Relaxed structures from a DFT study of Pt(MeCp)Me3 adsorbed on Si0.5Ge0.5(100)-(2×1), with one Cl on each dimer atom

They can include metastable forms and reference structures, such as a clean host or a free molecule. Learned potentials proposed many of the starting structures, and made any amorphous part.

A slab (C9Cl8Ge28H32PtSi28), relaxed in r2SCAN+rVV10 with the first 32 atoms held:
106
Lattice="11.0667 0 0 0 11.0667 0 0 0 32" pbc="T T F"
H 3.596 0.844 5.008
H 9.13 0.837 5.006
H 4.705 1.918 5.013
H 10.255 1.961 5.027
H 0.814 3.579 5.035
H 6.37 3.603 5.013
H 1.926 4.693 5.019
H 7.489 4.716 5.039
H 9.122 6.337 5.039
H 3.593 6.367 5
H 4.722 7.495 5.027
H 10.248 7.492 5.04
H 0.82 9.111 5.042
H 6.348 9.117 5.04
H 1.931 10.231 5.012
H 7.464 10.232 5.009
Ge 2.767 0 5.954
Ge 8.3 0 5.954
Si 0 2.767 5.954
Ge 5.533 2.767 5.954
Ge 2.767 5.533 5.954
Si 8.3 5.533 5.954
Si 0 8.3 5.954
Si 5.533 8.3 5.954
Si 1.383 1.383 7.337
Ge 6.917 1.383 7.337
Si 4.15 4.15 7.337
Ge 9.683 4.15 7.337
Si 1.383 6.917 7.337
Si 6.917 6.917 7.337
Ge 4.15 9.683 7.337
Ge 9.683 9.683 7.337
Si 2.725 2.804 8.668
Si 0.047 5.513 8.696
Ge 5.537 5.532 8.719
Ge 2.753 8.281 8.735
Si 8.259 8.301 8.682
Si 5.547 11.046 8.707
Ge 0.001 0.043 8.758
Ge 8.332 2.743 8.779
Ge 4.114 1.379 9.983
Ge 9.662 6.897 9.987
Si 1.363 4.126 10.119
Si 6.939 4.162 10.063
Si 1.401 9.701 10.061
Si 9.714 1.401 10.218
Ge 4.162 6.923 10.208
Ge 6.905 9.666 10.155
Ge 5.54 2.765 11.363
Si 8.285 5.539 11.375
Ge 11.057 8.32 11.367
Si 2.77 11.057 11.376
Si 0.034 2.767 11.568
Ge 2.724 5.492 11.586
Si 5.536 8.31 11.626
Ge 8.337 11.061 11.615
Si 1.435 1.297 12.825
Si 6.969 6.848 12.838
Si 4.105 9.771 12.848
Ge 6.833 1.413 12.934
Ge 4.214 4.091 12.915
Ge 9.656 4.23 12.87
Ge 1.295 6.963 12.924
Si 9.774 9.628 12.893
Si 5.012 0.446 14.136
Ge 3.269 2.185 14.113
Ge 7.755 3.331 14.131
Si 6.029 5.092 14.095
Ge 8.81 7.78 14.083
Ge 2.251 8.882 14.094
Si 0.481 10.608 14.079
Si 10.549 6.038 14.159
Cl 11.05 0.073 15.995
Cl 5.511 5.611 16.005
Cl 2.72 2.717 16.134
Cl 11.016 5.561 16.091
Cl 8.234 8.334 16.098
Cl 2.772 8.398 16.139
Cl 5.487 11 16.061
Cl 8.235 2.892 16.194
H 3.01 5.635 17.433
H 5.629 7.9 17.601
H 7.575 5.961 18.076
H 5.758 4.2 18.52
C 2.692 5.678 18.475
H 1.969 6.488 18.6
H 2.212 4.734 18.737
C 5.532 7.781 18.669
H 4.138 3.538 18.82
C 7.659 6.337 19.095
H 8.527 7.002 19.127
H 3.694 8.977 19.144
C 4.942 4.14 19.244
C 6.43 7.069 19.515
C 4.516 8.37 19.492
Pt 4.317 6.051 19.689
H 7.861 5.495 19.758
H 5.303 3.66 20.156
C 4.783 8.019 20.834
H 2.906 4.125 20.854
C 5.958 7.202 20.855
C 3.169 5.143 21.138
H 2.256 5.72 21.289
H 6.435 6.79 21.731
H 4.192 8.3 21.692
H 3.745 5.117 22.065

A slab (C9Cl8Ge28H32PtSi28), relaxed in r2SCAN+rVV10 with the first 32 atoms held:
106
Lattice="11.0667 0 0 0 11.0667 0 0 0 32" pbc="T T F"
H 3.596 0.844 5.008
H 9.13 0.837 5.006
H 4.705 1.918 5.013
H 10.255 1.961 5.027
H 0.814 3.579 5.035
H 6.37 3.603 5.013
H 1.926 4.693 5.019
H 7.489 4.716 5.039
H 9.122 6.337 5.039
H 3.593 6.367 5
H 4.722 7.495 5.027
H 10.248 7.492 5.04
H 0.82 9.111 5.042
H 6.348 9.117 5.04
H 1.931 10.231 5.012
H 7.464 10.232 5.009
Ge 2.767 0 5.954
Ge 8.3 0 5.954
Si 0 2.767 5.954
Ge 5.533 2.767 5.954
Ge 2.767 5.533 5.954
Si 8.3 5.533 5.954
Si 0 8.3 5.954
Si 5.533 8.3 5.954
Si 1.383 1.383 7.337
Ge 6.917 1.383 7.337
Si 4.15 4.15 7.337
Ge 9.683 4.15 7.337
Si 1.383 6.917 7.337
Si 6.917 6.917 7.337
Ge 4.15 9.683 7.337
Ge 9.683 9.683 7.337
Si 2.725 2.804 8.668
Si 0.047 5.514 8.695
Ge 5.537 5.532 8.718
Ge 2.752 8.281 8.735
Si 8.258 8.302 8.682
Si 5.546 11.048 8.708
Ge 0.001 0.044 8.758
Ge 8.331 2.743 8.779
Ge 4.114 1.381 9.986
Ge 9.661 6.897 9.984
Si 1.364 4.126 10.119
Si 6.939 4.162 10.063
Si 1.399 9.701 10.06
Si 9.712 1.401 10.218
Ge 4.163 6.925 10.208
Ge 6.904 9.667 10.155
Ge 5.538 2.771 11.367
Si 8.286 5.54 11.373
Ge 11.05 8.322 11.364
Si 2.769 11.055 11.375
Si 0.032 2.768 11.566
Ge 2.725 5.494 11.585
Si 5.537 8.311 11.627
Ge 8.335 11.061 11.617
Si 1.431 1.296 12.82
Si 6.975 6.852 12.834
Ge 6.83 1.414 12.934
Ge 4.216 4.101 12.923
Ge 9.655 4.23 12.87
Ge 1.29 6.963 12.914
Si 9.77 9.627 12.897
Si 4.103 9.77 12.851
Si 5.008 0.449 14.138
Ge 3.264 2.188 14.104
Ge 7.754 3.331 14.132
Si 6.038 5.102 14.1
Ge 8.81 7.78 14.094
Ge 2.243 8.877 14.088
Si 0.479 10.608 14.077
Si 10.55 6.039 14.156
Cl 11.049 0.071 15.994
Cl 5.566 5.658 16.011
Cl 2.689 2.72 16.123
Cl 11.025 5.551 16.086
Cl 8.232 8.312 16.108
Cl 2.746 8.371 16.131
Cl 5.468 11.003 16.063
Cl 8.228 2.883 16.195
H 3.173 5.48 17.494
H 5.42 8.126 17.491
H 5.08 3.542 18.07
C 5.325 8.429 18.534
H 6.798 5.364 18.617
C 3.223 5.572 18.568
H 4.513 9.153 18.627
H 6.256 8.9 18.851
H 7.441 6.98 18.974
H 1.989 7.4 18.979
H 4 2.576 19.069
C 4.654 3.452 19.07
C 6.817 6.17 19.354
C 2.579 6.579 19.359
C 3.888 4.672 19.451
Pt 4.883 6.787 19.701
H 5.466 3.262 19.773
H 7.246 5.797 20.285
C 2.849 6.307 20.718
C 3.671 5.135 20.783
H 6.736 8.182 20.997
C 5.703 7.916 21.215
H 5.118 8.828 21.344
H 2.513 6.891 21.561
H 4.032 4.656 21.68
H 5.673 7.328 22.135

A slab (C9Cl8Ge28H32PtSi28), relaxed in r2SCAN+rVV10 with the first 32 atoms held:
106
Lattice="11.0667 0 0 0 11.0667 0 0 0 32" pbc="T T F"
H 3.596 0.844 5.008
H 9.13 0.837 5.006
H 4.705 1.918 5.013
H 10.255 1.961 5.027
H 0.814 3.579 5.035
H 6.37 3.603 5.013
H 1.926 4.693 5.019
H 7.489 4.716 5.039
H 9.122 6.337 5.039
H 3.593 6.367 5
H 4.722 7.495 5.027
H 10.248 7.492 5.04
H 0.82 9.111 5.042
H 6.348 9.117 5.04
H 1.931 10.231 5.012
H 7.464 10.232 5.009
Ge 2.767 0 5.954
Ge 8.3 0 5.954
Si 0 2.767 5.954
Ge 5.533 2.767 5.954
Ge 2.767 5.533 5.954
Si 8.3 5.533 5.954
Si 0 8.3 5.954
Si 5.533 8.3 5.954
Si 1.383 1.383 7.337
Ge 6.917 1.383 7.337
Si 4.15 4.15 7.337
Ge 9.683 4.15 7.337
Si 1.383 6.917 7.337
Si 6.917 6.917 7.337
Ge 4.15 9.683 7.337
Ge 9.683 9.683 7.337
Si 2.724 2.805 8.669
Si 0.047 5.513 8.697
Ge 5.537 5.533 8.717
Ge 2.753 8.28 8.734
Si 8.259 8.3 8.683
Si 5.545 11.048 8.709
Ge 0.002 0.043 8.757
Ge 8.331 2.742 8.778
Ge 4.114 1.383 9.988
Ge 9.661 6.895 9.989
Si 1.365 4.127 10.123
Si 6.937 4.161 10.058
Si 1.402 9.701 10.058
Si 9.715 1.401 10.214
Ge 4.161 6.921 10.208
Ge 6.902 9.664 10.156
Ge 5.536 2.776 11.367
Si 8.28 5.533 11.373
Ge 11.058 8.319 11.364
Si 2.77 11.055 11.376
Si 0.033 2.766 11.566
Ge 2.728 5.492 11.593
Si 5.533 8.305 11.628
Ge 8.336 11.062 11.608
Si 1.434 1.296 12.821
Si 6.964 6.839 12.836
Ge 6.833 1.417 12.923
Ge 4.22 4.1 12.937
Ge 9.652 4.224 12.869
Ge 1.296 6.965 12.925
Si 9.771 9.629 12.885
Si 4.1 9.766 12.851
Si 5.016 0.447 14.123
Ge 3.269 2.181 14.111
Ge 7.757 3.321 14.142
Si 6.038 5.096 14.131
Si 10.543 6.039 14.146
Ge 8.808 7.777 14.063
Ge 2.243 8.883 14.103
Si 0.475 10.61 14.072
Cl 11.028 0.088 15.983
Cl 5.562 5.648 16.043
Cl 5.508 11.003 16.043
Cl 2.719 2.679 16.144
Cl 10.978 5.566 16.089
Cl 8.227 8.31 16.077
Cl 8.251 2.815 16.187
Cl 2.751 8.422 16.154
H 5.744 8.415 17.52
H 8.335 10.727 17.46
H 10.305 8.879 18.096
C 8.244 10.712 18.534
C 5.429 8.554 18.555
H 4.694 9.361 18.604
H 8.506 7.142 18.69
H 6.394 0.861 18.905
H 4.963 7.634 18.909
H 6.904 6.481 19.075
C 10.388 9.339 19.08
H 0.184 10.01 19.058
C 7.222 0.295 19.303
C 7.704 7.131 19.431
C 9.152 10.091 19.438
Pt 7.055 9.065 19.715
H 10.598 8.555 19.81
H 8.087 6.739 20.375
C 7.497 0.072 20.671
C 8.683 10.341 20.763
H 5.684 7.232 21.065
C 5.935 8.275 21.252
H 5.014 8.85 21.361
H 6.905 0.424 21.501
H 9.167 10.019 21.672
H 6.519 8.342 22.171

A slab (C9Cl8Ge28H32PtSi28), relaxed in r2SCAN+rVV10 with the first 32 atoms held:
106
Lattice="11.0667 0 0 0 11.0667 0 0 0 32" pbc="T T F"
H 3.596 0.844 5.008
H 9.13 0.837 5.006
H 4.705 1.918 5.013
H 10.255 1.961 5.027
H 0.814 3.579 5.035
H 6.37 3.603 5.013
H 1.926 4.693 5.019
H 7.489 4.716 5.039
H 9.122 6.337 5.039
H 3.593 6.367 5
H 4.722 7.495 5.027
H 10.248 7.492 5.04
H 0.82 9.111 5.042
H 6.348 9.117 5.04
H 1.931 10.231 5.012
H 7.464 10.232 5.009
Ge 2.767 0 5.954
Ge 8.3 0 5.954
Si 0 2.767 5.954
Ge 5.533 2.767 5.954
Ge 2.767 5.533 5.954
Si 8.3 5.533 5.954
Si 0 8.3 5.954
Si 5.533 8.3 5.954
Si 1.383 1.383 7.337
Ge 6.917 1.383 7.337
Si 4.15 4.15 7.337
Ge 9.683 4.15 7.337
Si 1.383 6.917 7.337
Si 6.917 6.917 7.337
Ge 4.15 9.683 7.337
Ge 9.683 9.683 7.337
Si 2.726 2.804 8.669
Si 0.046 5.514 8.697
Ge 5.537 5.533 8.717
Ge 2.753 8.28 8.734
Si 8.258 8.302 8.683
Si 5.546 11.047 8.71
Ge 0.002 0.043 8.757
Ge 8.332 2.743 8.778
Ge 4.116 1.382 9.988
Ge 9.659 6.897 9.989
Si 1.365 4.127 10.119
Si 6.939 4.164 10.059
Si 1.4 9.7 10.058
Si 9.713 1.4 10.214
Ge 4.164 6.924 10.208
Ge 6.903 9.665 10.158
Ge 5.545 2.772 11.365
Si 8.277 5.541 11.376
Ge 11.055 8.32 11.366
Si 2.77 11.053 11.374
Si 0.032 2.767 11.561
Ge 2.729 5.495 11.587
Si 5.536 8.306 11.633
Ge 8.336 11.061 11.614
Si 1.432 1.296 12.814
Ge 6.836 1.416 12.933
Ge 4.225 4.101 12.92
Ge 9.651 4.227 12.86
Si 6.967 6.845 12.852
Ge 1.297 6.965 12.92
Si 9.771 9.627 12.893
Si 4.102 9.767 12.852
Si 5.01 0.45 14.127
Ge 3.271 2.187 14.087
Ge 7.762 3.328 14.141
Si 6.033 5.093 14.13
Si 10.548 6.033 14.143
Ge 8.814 7.778 14.089
Ge 2.244 8.882 14.101
Si 0.478 10.611 14.072
Cl 11.037 0.085 15.985
Cl 5.524 5.612 16.043
Cl 2.718 2.722 16.108
Cl 11.018 5.531 16.069
Cl 8.261 8.311 16.113
Cl 5.469 11.026 16.06
Cl 8.294 2.86 16.186
Cl 2.729 8.398 16.151
H 0.283 2.737 17.516
H 2.639 5.271 17.453
H 2.119 0.761 18.195
C 2.519 5.631 18.476
H 1.728 6.383 18.505
C 0.313 2.861 18.587
H 3.891 2.536 18.754
H 3.452 6.093 18.801
H 10.192 4.738 18.918
H 4.573 4.148 19.051
C 1.66 0.713 19.183
H 0.971 10.931 19.185
C 10.754 3.915 19.332
C 0.932 1.972 19.511
C 3.915 3.376 19.451
Pt 1.991 4.064 19.709
H 2.441 0.508 19.916
H 4.306 3.038 20.413
C 10.992 3.68 20.704
C 0.708 2.487 20.823
H 3.847 5.469 20.99
C 2.8 5.244 21.19
H 2.239 6.178 21.253
H 10.661 4.303 21.521
H 1.036 2.026 21.742
H 2.725 4.706 22.136
